Relaxed structures from a DFT study of an O vacancy near the interface of amorphous Al2O3 on amorphous InGa3Zn2O8

They can include metastable forms and reference structures, such as a clean host or a free molecule. Learned potentials proposed many of the starting structures, and made any amorphous part.

A periodic cell (Al52Ga30In10O157Zn20), relaxed in r2SCAN:
269
Lattice="11 0 0 0 11 0 0 0 25.3497" pbc="T T T"
O 7.868 9.335 0.09
O 0.224 9.92 0.296
Ga 8.126 3.703 0.467
In 2.359 3.905 0.477
Ga 5.356 5.268 0.636
Zn 7.545 0.269 0.723
Zn 3.565 0.687 0.694
Ga 9.52 9.051 0.964
O 8.788 5.357 1.137
O 3.539 5.513 1.093
O 6.019 3.199 1.167
In 10.799 6.102 1.227
Ga 3.037 7.303 1.166
O 1.246 7.661 1.244
O 2.977 2.318 1.647
O 3.209 10.092 1.681
O 8.904 2.687 1.771
O 0.309 0.908 1.853
Zn 10.843 2.792 1.857
Zn 1.337 10.07 1.978
O 6.214 0.332 2.131
O 8.921 10.524 2.085
O 0.763 4.435 2.267
O 9.711 7.729 2.334
O 5.861 5.625 2.482
Ga 6.039 2.071 2.608
Zn 8.106 6.386 2.704
O 3.847 7.827 2.739
O 7.031 8.053 2.693
Ga 10.127 0.326 3.288
Ga 5.52 7.304 3.334
Zn 8.689 3.639 3.426
Ga 3.783 9.848 3.416
In 7.218 9.984 3.444
Ga 2.809 2.026 3.45
O 0.279 9.798 3.633
O 4.625 2.557 3.79
Zn 4.776 4.609 3.76
O 0.907 6.7 3.854
Ga 10.635 8.018 3.934
O 2.763 0.325 4.046
O 7.202 2.441 3.99
Ga 1.252 4.806 4.049
O 9.95 1.931 4.299
O 8.587 5.311 4.261
O 5.362 9.742 4.345
Zn 2.706 7.144 4.433
O 1.735 2.969 4.541
O 3.104 5.238 4.589
O 8.69 10.703 4.811
O 2.94 8.925 5.032
O 5.19 7.231 5.146
Zn 1.552 10.329 5.137
Ga 8.266 1.526 5.265
Ga 5.51 2.495 5.505
O 5.868 4.33 5.479
O 9.947 7.971 5.61
O 0.49 4.716 5.792
Zn 10.634 2.954 5.929
Ga 4.628 8.873 5.978
O 6.613 1.119 6.092
In 7.77 5.066 6.214
Zn 4.773 5.827 6.362
O 8.679 2.923 6.51
In 2.416 3.864 6.52
Zn 10.727 6.342 6.582
O 4.06 2.47 6.68
In 9.102 9.577 6.666
O 0.503 10.296 6.697
O 4.527 10.474 6.977
O 7.048 9.153 7.13
O 0.923 2.48 7.428
O 1.319 7.084 7.435
Ga 6.314 10.819 7.424
O 9.18 5.767 7.506
O 6.287 5.996 7.62
Zn 1.473 0.609 7.737
O 3.612 5.116 7.721
O 4.209 8.06 7.757
Ga 0.826 8.763 7.798
O 8.773 0.264 8.038
Ga 4.416 1.935 8.4
In 8.003 2.26 8.502
O 10.084 8.914 8.516
Ga 3.846 9.806 8.647
O 6.101 1.205 8.701
Zn 2.873 6.728 8.668
In 6.181 7.83 8.741
O 3.115 0.76 8.867
Ga 5.437 4.842 8.943
O 2.023 9.528 8.912
Ga 0.359 2.75 9.21
O 7.115 4.038 9.178
Zn 8.772 5.139 9.258
O 9.641 3.243 9.537
O 4.481 3.309 9.626
O 5.498 9.734 9.573
O 0.23 0.879 9.692
Ga 9.579 10.903 9.731
O 1.614 3.979 9.802
O 4.856 6.33 9.944
O 7.753 7.36 10.005
Ga 9.481 7.932 9.95
Zn 1.889 0.053 10.346
O 10.016 6.248 10.433
Zn 6.305 0.253 10.545
O 8.214 0.991 10.553
O 2.088 6.963 10.585
Ga 3.084 3.372 10.799
O 9.807 9.487 11.025
In 0.753 5.432 11.137
O 3.003 9.838 11.315
O 2.464 1.783 11.523
In 9.144 2.571 11.644
Zn 7.899 6.288 11.725
Ga 4.49 6.365 11.744
Ga 2.212 8.312 11.857
O 0.016 3.514 11.978
O 3.564 4.687 12.034
O 5.351 1.044 12.057
O 8.261 4.446 12.192
O 6.126 6.859 12.444
Zn 3.686 0.222 12.472
Ga 1.094 1.598 12.798
O 10.317 1.105 12.865
O 3.527 7.479 12.931
Ga 9.888 9.105 12.859
O 8.562 7.8 13.017
O 0.685 8.353 13.023
O 0.647 5.657 13.283
Ga 6.212 1.87 13.407
O 2.003 0.111 13.497
Ga 6.797 8.223 13.533
O 8.054 2.119 13.668
O 6.008 3.677 13.718
Al 0.085 4.063 13.672
Zn 4.122 4.139 13.756
O 6.624 10.016 13.781
Al 7.859 4.069 13.862
O 1.318 2.876 14.092
Al 0.759 7.067 14.278
O 9.749 10.024 14.458
Ga 9.494 0.945 14.601
O 9.606 4.037 14.629
Al 3.79 7.491 14.731
O 7.549 5.58 14.837
O 4.252 5.709 15.024
O 5.564 1.351 15.126
O 5.804 7.608 15.097
O 3.42 9.276 15.088
Al 2.071 10.485 15.103
O 2.159 6.803 15.271
Al 6.541 10.841 15.303
O 10.411 7.29 15.365
O 3.349 3.436 15.522
Al 5.921 5.784 15.632
Al 8.845 6.499 15.712
Al 1.545 2.527 15.849
O 8.123 0.373 15.93
O 10.617 1.9 15.947
Al 2.63 5.154 15.923
O 2.373 0.95 16.042
Al 10.009 9.005 15.958
O 0.763 9.668 16.018
O 8.319 8.202 16.097
Al 4.866 2.701 16.151
O 0.949 4.297 16.18
Al 9.94 3.579 16.402
O 5.887 4.127 16.503
O 5.819 9.819 16.523
Al 6.631 8.201 16.732
Al 4.155 9.351 16.704
O 8.208 2.892 16.965
O 9.109 5.206 16.951
O 4.238 7.68 17.141
O 6.773 6.363 17.203
Al 7.419 4.443 17.354
Al 8.092 1.229 17.476
O 4.433 1.961 17.661
O 2.788 5.337 17.68
Al 1.293 9.637 17.722
O 3.056 10.208 17.669
O 1.689 2.525 17.817
Al 2.819 1.031 17.904
O 10.296 9.126 18.06
O 10.448 3.473 18.227
Al 1.313 4.349 18.243
Al 3.041 7.011 18.231
O 1.563 7.987 18.21
O 6.657 0.647 18.354
O 9.479 0.811 18.498
Al 0.065 1.79 18.517
O 6.957 8.552 18.457
O 1.045 0.174 18.586
O 0.28 5.782 18.57
Al 9.623 5.097 18.877
Al 7.377 6.857 18.933
Al 10.901 7.492 18.877
O 7.668 4.788 19.085
O 9.135 6.896 19.099
Al 5.247 1.601 19.205
Al 6.489 10.073 19.332
Al 9.563 10.233 19.339
O 3.513 0.955 19.679
O 3.523 6.861 19.921
O 4.923 9.315 19.872
O 1.961 4.214 20.105
O 6.114 6.449 20.14
O 0.584 1.85 20.236
O 6.047 2.962 20.154
O 8.042 10.048 20.234
Al 1.152 0.109 20.456
Al 6.392 4.723 20.541
O 5.8 0.504 20.637
O 10.021 4.731 20.598
O 0.332 7.644 20.606
O 2.328 9.701 20.7
O 10.582 10.31 20.74
Al 3.954 10.55 20.715
Al 5.05 7.778 20.838
Al 2.987 5.474 20.865
Al 1.292 3.028 21.27
Al 0.009 6.064 21.381
Al 6.635 1.85 21.485
O 4.471 4.747 21.561
Al 1.888 8.121 21.606
O 8.394 2.16 21.937
Al 9.235 3.807 21.908
O 7.558 4.688 21.919
O 1.743 6.165 21.927
O 6.397 8.435 21.871
Al 7.671 9.557 21.892
O 3.766 7.907 22.203
O 1.138 0.388 22.251
O 2.697 2.574 22.363
O 3.982 0 22.519
O 0.029 3.475 22.452
Al 10.754 10.2 22.556
Al 4.2 3.47 22.733
O 9.873 6.18 22.697
O 9.196 9.147 22.679
O 5.678 2.472 22.846
O 7.139 0.068 22.862
Al 2.535 0.898 23.083
O 0.868 8.798 23.065
Al 8.492 1.181 23.452
Al 7.804 5.332 23.547
Al 9.412 7.616 23.501
Al 5.428 10.91 23.56
O 10.038 0.436 23.839
Al 4.257 8.01 23.88
O 9.084 4.075 23.978
O 7.791 7.035 23.987
Al 10.869 3.915 24.137
O 5.431 9.297 24.235
O 4.147 3.66 24.501
O 2.069 0.693 24.731
Al 5.776 2.652 24.747
O 6.661 4.536 24.693
O 7.627 1.878 24.837
O 2.813 8.106 24.81
Al 6.707 8.173 24.818
O 5.107 0.98 24.905
O 0.859 5.117 24.918
Al 1.009 8.429 24.867
O 5.335 6.997 25.036
O 10.278 7.718 25.011
O 0.23 2.571 25.194
Al 0.34 0.76 25.265

A periodic cell (Al52Ga30In10O157Zn20, charge +1, net moment 1 μB), relaxed in r2SCAN:
269
Lattice="11 0 0 0 11 0 0 0 25.3497" pbc="T T T"
Ga 8.363 3.923 0.234
O 7.874 9.41 0.193
O 0.252 9.914 0.288
In 2.5 3.951 0.426
O 5.5 7.225 0.421
Zn 7.603 0.364 0.727
Zn 3.547 0.723 0.732
Ga 5.519 5.316 0.948
Ga 3.491 7.447 0.903
Ga 9.56 9.091 0.925
O 3.664 5.548 1.058
O 8.93 5.499 1.09
O 1.539 7.707 1.111
In 10.985 6.203 1.235
O 5.8 3.299 1.262
O 8.995 2.839 1.597
O 2.977 2.356 1.687
Zn 10.947 2.875 1.709
O 3.259 10.14 1.749
O 0.355 0.994 1.772
Zn 1.423 9.687 1.901
O 8.982 10.575 2.123
O 6.283 0.398 2.179
O 0.793 4.484 2.306
O 9.863 7.801 2.31
Ga 6.04 2.134 2.634
Zn 8.266 6.417 2.728
O 3.96 7.855 2.716
O 5.983 5.631 2.755
O 7.239 8.051 2.987
Ga 10.278 0.389 3.175
Zn 8.732 3.676 3.287
Ga 5.619 7.387 3.403
Ga 2.824 2.048 3.473
Ga 3.841 9.899 3.458
In 7.288 10.051 3.463
O 0.37 9.835 3.596
O 0.935 6.74 3.822
O 7.29 2.492 3.936
O 4.646 2.581 3.861
Zn 4.795 4.627 3.878
Ga 10.684 8.078 3.961
Ga 1.27 4.838 4.068
O 2.872 0.381 4.156
Zn 2.785 7.161 4.224
O 10.003 1.903 4.263
O 8.699 5.274 4.27
O 5.422 9.726 4.372
O 1.748 2.98 4.584
O 3.111 5.253 4.628
O 8.682 10.713 4.903
O 2.946 8.918 5.002
Zn 1.596 10.357 5.127
Ga 8.304 1.551 5.208
O 5.17 7.238 5.196
Ga 5.478 2.484 5.566
O 5.898 4.296 5.589
O 10.006 8.009 5.633
O 0.512 4.732 5.811
Zn 10.695 2.934 5.868
Ga 4.586 8.856 5.991
O 6.633 1.15 6.074
In 7.805 5.021 6.194
Zn 4.78 5.852 6.412
O 8.741 2.895 6.49
In 2.421 3.877 6.538
Zn 10.739 6.348 6.602
O 4.045 2.465 6.737
In 9.122 9.601 6.686
O 0.542 10.304 6.684
O 4.518 10.461 6.981
O 7.086 9.185 7.196
O 0.943 2.469 7.435
Ga 6.298 10.829 7.368
O 9.177 5.759 7.485
O 1.318 7.074 7.483
O 6.3 6.015 7.648
O 3.612 5.109 7.743
Zn 1.494 0.594 7.771
O 4.198 8.064 7.792
Ga 0.841 8.765 7.783
O 8.86 0.283 8.053
Ga 4.44 1.94 8.449
In 8.038 2.234 8.475
O 10.101 8.9 8.498
O 6.125 1.185 8.68
Zn 2.878 6.721 8.704
Ga 3.852 9.809 8.678
In 6.179 7.837 8.767
O 3.145 0.761 8.901
O 2.016 9.571 8.892
Ga 5.456 4.845 8.956
O 7.128 4.008 9.104
Ga 0.366 2.748 9.213
Zn 8.774 5.138 9.249
O 9.646 3.232 9.52
O 5.487 9.72 9.614
O 0.252 0.882 9.703
O 4.505 3.313 9.663
O 1.625 3.966 9.802
Ga 9.602 10.915 9.754
Ga 9.498 7.92 9.935
O 4.855 6.315 9.961
O 7.774 7.33 9.984
Zn 1.909 0.067 10.377
O 10.059 6.238 10.37
O 8.215 0.987 10.544
Zn 6.307 0.242 10.551
O 2.103 6.953 10.606
Ga 3.084 3.357 10.819
O 9.808 9.482 11.003
In 0.761 5.42 11.15
O 3.001 9.816 11.312
O 2.456 1.77 11.534
In 9.138 2.567 11.649
Zn 7.867 6.294 11.732
Ga 4.456 6.363 11.764
Ga 2.208 8.303 11.892
O 5.33 1.024 12.045
O 10.995 3.519 11.966
O 3.53 4.683 12.041
O 8.236 4.445 12.153
O 6.102 6.869 12.424
Zn 3.689 0.172 12.514
O 10.302 1.081 12.835
Ga 1.082 1.561 12.811
Ga 9.868 9.102 12.85
O 3.51 7.473 12.964
O 8.527 7.819 12.969
O 0.653 8.333 13.006
O 0.628 5.641 13.274
Ga 6.189 1.854 13.401
O 1.983 0.07 13.498
Ga 6.765 8.22 13.537
O 8.035 2.102 13.627
O 5.992 3.666 13.666
Al 0.065 4.048 13.678
Zn 4.112 4.125 13.761
Al 7.833 4.071 13.833
O 6.582 10.014 13.77
O 1.297 2.855 14.074
Al 0.725 7.05 14.274
O 9.728 10.014 14.445
Ga 9.457 0.93 14.589
O 9.566 4.019 14.603
O 7.518 5.582 14.802
Al 3.765 7.487 14.795
O 4.227 5.693 15.012
O 5.527 1.341 15.11
O 5.788 7.6 15.091
O 3.396 9.286 15.088
Al 2.032 10.461 15.125
O 2.119 6.783 15.264
O 10.365 7.266 15.34
Al 6.496 10.825 15.303
O 3.318 3.415 15.502
Al 5.897 5.772 15.622
Al 8.806 6.473 15.726
Al 1.489 2.503 15.84
O 8.082 0.353 15.917
O 10.572 1.885 15.9
Al 2.589 5.125 15.889
Al 9.98 8.979 15.949
O 2.327 0.94 16.034
O 0.72 9.634 16.034
O 0.898 4.27 16.141
O 8.295 8.194 16.082
Al 4.824 2.68 16.156
Al 9.886 3.554 16.394
O 5.857 4.105 16.477
O 5.781 9.8 16.524
Al 6.621 8.195 16.728
Al 4.113 9.35 16.723
O 8.163 2.854 16.947
O 9.054 5.167 16.939
O 4.137 7.647 17.043
O 6.74 6.351 17.183
Al 7.382 4.401 17.352
Al 8.051 1.197 17.478
O 2.737 5.306 17.634
O 4.394 1.928 17.658
O 2.974 10.188 17.657
O 1.634 2.507 17.807
Al 1.216 9.6 17.76
Al 2.762 1.012 17.9
O 10.27 9.088 18.095
O 10.392 3.441 18.222
Al 1.278 4.33 18.22
Al 2.981 6.974 18.183
O 1.507 7.95 18.265
O 6.625 0.615 18.368
O 9.447 0.79 18.488
Al 0.014 1.781 18.548
O 6.949 8.524 18.455
O 0.98 0.167 18.599
O 0.225 5.722 18.577
Al 9.573 5.039 18.933
Al 7.341 6.82 18.922
Al 10.844 7.418 18.948
O 7.593 4.742 19.084
O 9.084 6.843 19.083
Al 5.211 1.549 19.208
Al 9.538 10.217 19.338
Al 6.464 10.028 19.356
O 3.468 0.935 19.669
O 4.827 9.29 19.671
O 3.55 6.794 19.834
O 1.995 4.213 20.04
O 6.063 6.418 20.102
O 6.044 2.868 20.167
O 8.03 10.075 20.23
O 0.55 1.854 20.267
Al 1.075 0.107 20.475
Al 6.272 4.669 20.498
O 5.719 0.405 20.645
O 2.235 9.713 20.638
Al 3.894 10.47 20.611
O 9.883 4.709 20.666
O 0.257 7.475 20.684
Al 5.01 7.79 20.695
Al 3.021 5.453 20.826
O 10.527 10.279 20.767
Al 1.397 3.015 21.209
Al 6.721 1.723 21.456
O 4.478 4.608 21.469
Al 0.118 5.807 21.535
Al 1.807 8.085 21.527
O 6.343 8.552 21.676
O 8.347 2.402 21.917
O 1.869 6.21 21.927
Al 7.683 9.594 21.907
O 7.272 4.856 22.025
O 3.703 8.094 21.971
Al 8.966 4.213 22.113
O 2.779 2.38 22.235
O 1.075 0.362 22.278
O 0.506 3.943 22.385
Al 4.226 3.307 22.645
Al 10.686 10.168 22.59
O 3.947 10.748 22.635
O 9.171 9.058 22.73
O 7.275 0.214 22.761
O 5.612 2.173 22.825
O 9.837 5.977 22.8
O 0.893 8.81 23.021
Al 2.508 0.81 23.071
Al 6.632 5.781 23.398
Al 4.039 8.973 23.407
Al 5.584 0.222 23.525
Al 8.638 1.572 23.49
Al 9.307 7.462 23.543
O 10.04 0.53 23.894
O 9.319 3.617 23.915
O 7.593 7.154 23.982
Al 0.092 3.948 24.06
O 5.56 9.476 24.134
O 4.137 3.558 24.385
O 2.134 0.548 24.723
O 2.971 8.408 24.658
O 6.665 4.598 24.784
Al 1.095 8.451 24.783
O 7.54 1.958 24.863
Al 5.744 2.705 24.876
O 5.121 1.014 25.018
O 0.94 5.181 24.968
O 10.317 7.72 24.978
Al 6.626 8.321 24.965
O 0.586 2.609 25.096
Al 0.425 0.766 25.259

A periodic cell (Al52Ga30In10O157Zn20, charge +1, net moment 1 μB), relaxed in r2SCAN:
269
Lattice="11 0 0 0 11 0 0 0 25.3497" pbc="T T T"
Ga 8.334 4.081 0.196
O 7.899 9.397 0.247
O 5.384 7.143 0.275
O 0.288 9.936 0.293
In 2.467 3.891 0.442
Zn 7.601 0.366 0.748
Zn 3.594 0.729 0.713
Ga 5.478 5.183 0.855
Ga 3.377 7.307 1.038
Ga 9.603 9.124 0.969
O 8.949 5.597 1.119
O 3.629 5.45 1.208
O 1.504 7.762 1.237
O 5.642 3.148 1.256
In 10.993 6.211 1.307
O 8.908 2.945 1.569
O 2.905 2.295 1.703
Zn 10.843 2.894 1.692
O 3.298 10.131 1.735
O 0.313 1.019 1.761
Zn 1.446 9.767 1.92
O 6.254 0.321 2.175
O 8.983 10.588 2.156
O 0.745 4.46 2.348
O 9.85 7.844 2.37
Ga 6.001 2.058 2.624
O 5.973 5.569 2.682
Zn 8.276 6.471 2.74
O 3.956 7.829 2.756
O 7.144 8.054 2.832
Ga 10.289 0.398 3.189
Zn 8.582 3.751 3.245
Ga 5.61 7.286 3.383
Ga 3.868 9.879 3.45
Ga 2.8 2.017 3.484
In 7.283 10.013 3.465
O 0.387 9.86 3.619
Zn 4.76 4.57 3.792
O 7.266 2.446 3.915
O 4.622 2.539 3.872
O 0.93 6.724 3.852
Ga 10.717 8.101 3.986
O 2.873 0.345 4.149
Ga 1.264 4.812 4.087
O 10.003 1.874 4.292
O 8.639 5.309 4.282
Zn 2.774 7.141 4.283
O 5.428 9.75 4.41
O 1.747 2.957 4.614
O 3.118 5.231 4.633
O 8.645 10.691 4.925
O 2.963 8.899 5.019
Ga 8.299 1.545 5.197
O 5.225 7.226 5.19
Zn 1.623 10.344 5.153
O 5.889 4.288 5.548
Ga 5.47 2.481 5.56
O 10.021 8.015 5.65
O 0.51 4.719 5.828
Zn 10.685 2.926 5.868
Ga 4.614 8.846 5.987
O 6.639 1.172 6.105
In 7.782 5.021 6.208
Zn 4.775 5.82 6.369
O 8.73 2.899 6.482
In 2.418 3.856 6.55
Zn 10.735 6.34 6.607
O 4.048 2.455 6.749
In 9.119 9.597 6.697
O 0.557 10.298 6.699
O 4.516 10.454 6.99
O 7.081 9.181 7.207
O 0.934 2.46 7.444
Ga 6.294 10.827 7.361
O 9.168 5.761 7.487
O 1.324 7.065 7.476
O 6.286 6.004 7.63
O 3.62 5.099 7.733
Zn 1.497 0.594 7.774
O 4.206 8.053 7.78
Ga 0.847 8.754 7.788
O 8.868 0.28 8.059
Ga 4.441 1.92 8.456
In 8.027 2.224 8.458
O 10.104 8.883 8.492
O 6.121 1.162 8.696
Zn 2.886 6.715 8.69
Ga 3.853 9.792 8.679
In 6.174 7.822 8.762
O 3.138 0.748 8.904
Ga 5.439 4.833 8.931
O 2.022 9.54 8.913
O 7.116 3.999 9.079
Ga 0.358 2.741 9.218
Zn 8.766 5.13 9.246
O 9.634 3.222 9.517
O 5.475 9.693 9.635
O 0.248 0.878 9.717
O 4.501 3.303 9.659
O 1.621 3.961 9.795
Ga 9.596 10.919 9.764
O 4.849 6.303 9.947
Ga 9.495 7.907 9.923
O 7.774 7.311 9.972
Zn 1.904 0.053 10.378
O 10.061 6.23 10.364
Zn 6.299 0.223 10.557
O 8.207 0.978 10.551
O 2.112 6.945 10.602
Ga 3.081 3.353 10.812
O 9.803 9.473 10.991
In 0.764 5.417 11.143
O 2.995 9.817 11.329
O 2.454 1.77 11.53
In 9.13 2.568 11.639
Zn 7.856 6.292 11.725
Ga 4.444 6.359 11.747
Ga 2.202 8.299 11.884
O 5.32 1.027 12.041
O 10.998 3.513 11.959
O 3.523 4.679 12.035
O 8.235 4.447 12.143
O 6.089 6.878 12.404
Zn 3.676 0.183 12.518
O 10.296 1.09 12.824
Ga 1.075 1.576 12.799
Ga 9.862 9.095 12.834
O 3.499 7.462 12.956
O 8.516 7.82 12.956
O 0.648 8.329 12.998
O 0.626 5.638 13.268
Ga 6.184 1.868 13.386
O 1.965 0.084 13.497
Ga 6.752 8.23 13.514
O 8.029 2.11 13.618
O 5.989 3.679 13.656
Al 0.061 4.046 13.67
Zn 4.104 4.127 13.756
Al 7.835 4.075 13.825
O 6.585 10.024 13.758
O 1.294 2.857 14.078
Al 0.718 7.046 14.266
O 9.729 10.02 14.417
Ga 9.46 0.94 14.574
O 9.565 4.018 14.595
O 7.519 5.591 14.784
Al 3.753 7.48 14.776
O 4.221 5.693 15.012
O 5.534 1.355 15.099
O 5.774 7.608 15.069
O 3.36 9.277 15.07
Al 2.005 10.467 15.118
O 2.11 6.775 15.262
O 10.356 7.277 15.325
Al 6.504 10.843 15.289
O 3.315 3.415 15.501
Al 5.898 5.777 15.603
Al 8.796 6.486 15.722
Al 1.48 2.492 15.848
O 8.099 0.353 15.903
O 10.572 1.885 15.895
Al 2.578 5.114 15.886
Al 9.969 8.993 15.918
O 2.325 0.931 16.044
O 0.694 9.658 16.043
O 0.883 4.264 16.147
O 8.291 8.214 16.069
Al 4.827 2.687 16.15
Al 9.906 3.568 16.393
O 5.867 4.113 16.466
O 5.76 9.815 16.491
Al 6.606 8.216 16.696
Al 4.094 9.358 16.688
O 8.182 2.858 16.935
O 9.06 5.177 16.927
O 4.138 7.661 17.045
O 6.751 6.374 17.148
Al 7.399 4.402 17.33
Al 8.089 1.201 17.462
O 4.397 1.931 17.648
O 2.723 5.305 17.631
O 2.982 10.174 17.672
O 1.635 2.507 17.817
Al 1.2 9.611 17.769
Al 2.771 1.005 17.916
Al 2.945 6.982 18.142
O 10.272 9.103 18.138
O 10.392 3.444 18.238
Al 1.262 4.332 18.236
O 1.481 7.947 18.22
O 6.645 0.624 18.317
O 6.923 8.554 18.423
O 9.45 0.79 18.523
O 1.001 0.175 18.623
Al 0.025 1.788 18.59
O 0.207 5.725 18.599
Al 7.336 6.845 18.873
Al 9.559 5.042 18.973
Al 10.841 7.429 18.964
O 7.59 4.763 19.057
O 9.071 6.857 19.099
Al 5.225 1.566 19.192
Al 6.507 10.089 19.326
Al 9.551 10.217 19.383
O 3.508 0.919 19.667
O 3.482 6.844 19.811
O 4.952 9.328 19.866
O 1.969 4.24 20.047
O 5.988 6.422 19.985
O 6.003 2.933 20.124
O 0.58 1.866 20.295
O 8.028 9.98 20.264
Al 6.238 4.693 20.438
Al 1.119 0.112 20.5
O 5.824 0.49 20.608
Al 4.92 7.735 20.622
O 9.855 4.706 20.707
O 0.29 7.495 20.686
O 2.283 9.698 20.662
Al 3.928 10.519 20.72
Al 2.986 5.484 20.818
O 10.549 10.313 20.802
Al 1.401 3.044 21.249
Al 6.638 1.848 21.481
O 4.464 4.709 21.461
Al 0.125 5.823 21.546
Al 1.836 8.117 21.583
O 6.62 8.115 21.767
O 7.263 5.057 21.918
Al 7.741 9.509 21.946
O 8.287 2.406 21.988
O 1.884 6.247 21.956
O 3.803 8.045 22.025
Al 8.898 4.286 22.176
O 1.149 0.373 22.291
O 2.796 2.463 22.254
O 0.534 4.014 22.41
O 4.036 10.938 22.512
Al 10.748 10.195 22.622
Al 4.222 3.433 22.686
Al 6.732 6.562 22.704
O 7.196 0.066 22.812
O 5.681 2.448 22.845
O 9.849 6.071 22.772
O 9.236 9.071 22.768
Al 2.598 0.848 23.071
O 0.918 8.818 23.066
Al 8.536 1.386 23.461
Al 9.399 7.503 23.614
Al 5.491 10.929 23.567
Al 4.36 7.962 23.677
O 10.049 0.512 23.86
O 9.308 3.805 23.935
Al 0.076 4.008 24.077
O 7.691 7.177 24.052
O 5.549 9.232 24.123
O 4.094 3.618 24.428
O 2.155 0.597 24.72
O 2.94 8.012 24.671
Al 5.8 2.689 24.802
Al 1.127 8.418 24.821
O 5.123 0.962 24.917
O 7.568 1.855 24.853
O 6.639 4.487 24.868
O 0.943 5.207 25.024
O 10.374 7.73 25.048
O 0.545 2.636 25.093
Al 6.695 8.239 25.105
Al 0.444 0.795 25.244
